Relaxed point defects in Ba3Ge2O4 (R-3m)

Each is one defect in a periodic cell, named by the atoms that it adds and removes. Nearby atoms may have rearranged, and its site needn't be the most stable one. Unless it was free, the lattice is the bulk crystal's, which may come from another functional.

One Ba vacancy (Ba20Ge14O28), relaxed in r2SCAN+rVV10:
62
Lattice="10.072 -3.489 0 -8.0576 -6.9781 0 -16.1151 -18.6081 -13.1408" pbc="T T T"
Ba -12.097 -25.612 -13.123
Ba -14.108 -22.055 -13.116
Ba -10.046 -22.105 -13.112
O -20.144 -23.307 -11.582
O -12.068 -23.253 -11.564
O -16.171 -23.227 -11.593
O -10.022 -19.753 -11.585
O -8.309 -23.408 -11.468
O -13.852 -19.915 -11.474
O -6.052 -19.504 -11.496
Ba -7.968 -20.975 -10.274
Ba -16.129 -20.85 -10.276
Ba -14.179 -17.506 -10.293
Ba -10.078 -17.44 -10.121
Ba -6.069 -17.398 -10.08
Ba -10.103 -24.46 -10.023
Ba -12.025 -20.931 -10.037
O -8.082 -18.678 -8.798
O -4.118 -18.73 -8.783
O -12.147 -18.525 -8.757
O -6.106 -15.032 -8.782
O -9.932 -22.067 -8.722
O -16.099 -18.622 -8.734
O -9.99 -15.114 -8.74
Ge -8.058 -18.625 -7.051
Ge -14.137 -15.151 -7.039
Ge -10.057 -15.121 -6.99
Ge -6.058 -15.098 -7.037
Ge -1.97 -15.104 -6.975
Ge -8.044 -11.64 -6.983
Ge -4.047 -11.604 -7.009
Ge -6.057 -17.435 -6.158
Ge -12.131 -13.971 -6.166
Ge -4.044 -13.954 -6.151
Ge -10.054 -17.471 -6.132
Ge -8.043 -13.978 -6.104
Ge 0.037 -13.924 -6.102
Ge -6.043 -10.45 -6.09
O -7.994 -14.043 -4.358
O -4.111 -13.961 -4.401
O -1.954 -10.55 -4.384
O 1.999 -10.453 -4.407
O -9.983 -10.345 -4.358
O -4.169 -7.008 -4.419
O -6.019 -10.398 -4.343
Ba -8.032 -11.678 -3.061
Ba -2.076 -8.144 -3.103
Ba -3.998 -4.616 -3.118
Ba -4.023 -11.635 -3.02
Ba 2.028 -8.225 -2.865
Ba -6.133 -8.1 -2.867
Ba 0.078 -11.57 -2.848
O -0.249 -9.16 -1.667
O -5.791 -5.667 -1.673
O -8.049 -9.571 -1.645
O -4.078 -9.323 -1.556
O -2.033 -5.822 -1.576
O 6.043 -5.768 -1.558
O 2.071 -5.848 -1.548
Ba -4.055 -6.97 -0.028
Ba 0.008 -7.02 -0.024
Ba -2.004 -3.463 -0.018
